Relaxed point defects in NbMo3B5 (Cmcm)

Each is one defect in a periodic cell, named by the atoms that it adds and removes. Nearby atoms may have rearranged, and its site needn't be the most stable one. Unless it was free, the lattice is the bulk crystal's, which may come from another functional.

One interstitial H atom (B40HMo24Nb8), relaxed in r2SCAN with the lattice free:
73
Lattice="1.5924 18.2169 3.0932 4.7774 -18.2169 -3.0932 -6.3696 -36.4338 -12.3727" pbc="T T T"
B -1.59 -50.906 -14.698
Nb -1.59 -42.075 -13.151
B -0.003 -41.143 -11.604
Mo -1.59 -39.456 -11.6
B -1.589 -36.923 -11.599
Mo -3.178 -35.197 -11.603
Mo 0.001 -35.198 -11.603
B -3.182 -32.69 -11.605
Mo -1.59 -33.408 -10.057
B -3.182 -31.736 -10.058
B 0.003 -31.736 -10.058
B -3.182 -29.897 -10.058
B 0.003 -29.896 -10.058
Mo -4.774 -28.235 -10.058
Mo -1.591 -28.235 -10.059
B -4.773 -25.733 -10.058
B -1.592 -25.733 -10.058
Nb -3.182 -23.855 -10.058
Nb 1.595 -30.812 -8.512
B 0.002 -28.936 -8.512
Mo -3.182 -26.431 -8.511
Mo 0.003 -26.432 -8.513
B -1.589 -24.77 -8.51
B 1.594 -24.77 -8.51
B -1.585 -22.926 -8.511
Mo -3.182 -21.266 -8.484
B -3.182 -18.672 -8.496
B 1.595 -25.731 -6.965
Nb 0.002 -23.854 -6.964
B -1.59 -21.966 -6.965
B 1.595 -21.966 -6.965
Mo -1.59 -19.417 -6.965
Mo 1.595 -19.419 -6.965
B -3.183 -17.694 -6.96
B 0.003 -17.694 -6.97
Mo -3.182 -15.191 -6.966
Mo 3.188 -21.239 -5.424
B 0.002 -18.672 -5.434
B 3.187 -18.706 -5.425
Mo -1.594 -16.98 -5.42
Mo 1.597 -16.981 -5.42
B -1.59 -14.473 -5.418
B 1.595 -14.473 -5.418
Nb 0.002 -12.595 -5.419
B -1.59 -10.718 -5.418
B 3.187 -17.668 -3.872
Mo 3.187 -15.19 -3.872
B 1.594 -13.518 -3.872
B -1.59 -11.68 -3.872
B 1.595 -11.68 -3.872
Mo 0.002 -10.019 -3.872
Mo 3.187 -10.02 -3.872
B 0.002 -7.513 -3.872
Nb -1.59 -5.637 -3.873
Mo 1.594 -3.049 -2.353
Nb 3.187 -12.595 -2.325
B 1.595 -10.718 -2.326
B 4.78 -10.719 -2.325
Mo 1.594 -8.215 -2.326
Mo 4.78 -8.216 -2.324
B 0.002 -6.553 -2.326
B 3.188 -6.553 -2.327
B -0.003 -4.709 -2.326
B 3.193 -4.709 -2.326
B 3.215 -3.788 -0.779
H 1.595 -2.121 -0.779
Mo -0.03 -1.171 -0.779
Mo 3.219 -1.171 -0.778
B 1.595 0.534 -0.779
Mo 1.595 3.025 -0.779
B 0.003 4.699 -0.779
Nb 1.595 5.622 0.768
B 1.567 14.429 2.315
